Relaxed structures from a DFT study of gaseous MoO2Cl2(OH2); name: aquadichlorodioxomolybdenum

They can include metastable forms and fragments. An ion may have rearranged or come apart. Learned potentials proposed many of the starting structures.

The cation of MoO2Cl2(OH2) (2 Cl, 2 H, 1 Mo and 3 O atoms, charge +1, doublet), relaxed in ωB97X-D3(BJ):
8
pbc="F F F"
Mo -0.44 0.537 0.181
O -1.017 1.144 -1.233
O 0.604 1.646 0.815
Cl -1.173 -1.612 1.041
Cl -2.288 0.622 1.614
O 1.178 -0.638 -0.581
H 2.041 -0.235 -0.758
H 1.096 -1.464 -1.079

The anion of MoO2Cl2(OH2) (2 Cl, 2 H, 1 Mo and 3 O atoms, charge -1, doublet), relaxed in ωB97X-D3(BJ):
8
pbc="F F F"
Mo 0.847 0.517 0.28
O -0.698 0.926 0.866
O 0.892 -0.768 -0.836
Cl 2.343 0.148 2.044
Cl 1.953 2.4 -0.566
O -2.113 -1.28 -0.703
H -2.025 -0.529 -0.099
H -1.199 -1.415 -0.988

The neutral form of MoOCl2(OH2) (2 Cl, 2 H, 1 Mo and 2 O atoms, triplet), relaxed in ωB97X-D3(BJ):
7
pbc="F F F"
Mo -0.629 -0.704 0.375
O -1.256 -2.197 0.089
Cl -2.048 1.077 -0.047
Cl 1.045 -0.612 1.973
O 0.821 0.47 -0.862
H 0.436 1.308 -1.156
H 1.633 0.658 -0.371

The cation of MoOCl2(OH2) (2 Cl, 2 H, 1 Mo and 2 O atoms, charge +1, doublet), relaxed in ωB97X-D3(BJ):
7
pbc="F F F"
Mo -0.414 -0.614 0.436
O -0.406 -2.011 -0.392
Cl -2.141 0.621 -0.199
Cl -0.141 -0.725 2.611
O 0.834 0.705 -0.585
H 0.478 1.408 -1.151
H 1.79 0.617 -0.719

The anion of MoOCl2(OH2) (2 Cl, 2 H, 1 Mo and 2 O atoms, charge -1, doublet), relaxed in ωB97X-D3(BJ):
7
pbc="F F F"
Mo -0.485 -0.228 -1.306
O 1.113 -0.004 -0.895
Cl -1.102 -0.571 -3.529
Cl -2.037 -0.176 0.445
O 1.05 0.399 2.097
H 0.099 0.263 2.002
H 1.363 0.318 1.186

The neutral form of MoO2Cl(OH2) (1 Cl, 2 H, 1 Mo and 3 O atoms, doublet), relaxed in ωB97X-D3(BJ):
7
pbc="F F F"
Mo -0.582 0.364 0.656
O -1.142 1.88 0.189
O -1.652 -0.562 1.562
Cl 1.626 0.341 1.408
O 0.354 -0.691 -0.989
H 0.077 -0.659 -1.91
H 1.32 -0.674 -0.915

The cation of MoO2Cl(OH2) (1 Cl, 2 H, 1 Mo and 3 O atoms, charge +1, singlet), relaxed in ωB97X-D3(BJ):
7
pbc="F F F"
Mo -0.225 0.674 0.36
O -0.392 1.816 -0.809
O -1.72 0.412 0.987
Cl 1.193 1.32 1.916
O 0.336 -1.098 -0.611
H 0.011 -1.984 -0.379
H 0.797 -1.14 -1.465

The anion of MoO2Cl(OH2) (1 Cl, 2 H, 1 Mo and 3 O atoms, charge -1, triplet), relaxed in ωB97X-D3(BJ):
7
pbc="F F F"
Mo -0.875 0.027 0.862
O 0.478 -1.024 1.053
O -1.032 1.049 -0.516
Cl -2.564 0.067 2.539
O 1.622 -0.051 -1.598
H 0.817 0.486 -1.568
H 1.553 -0.554 -0.772
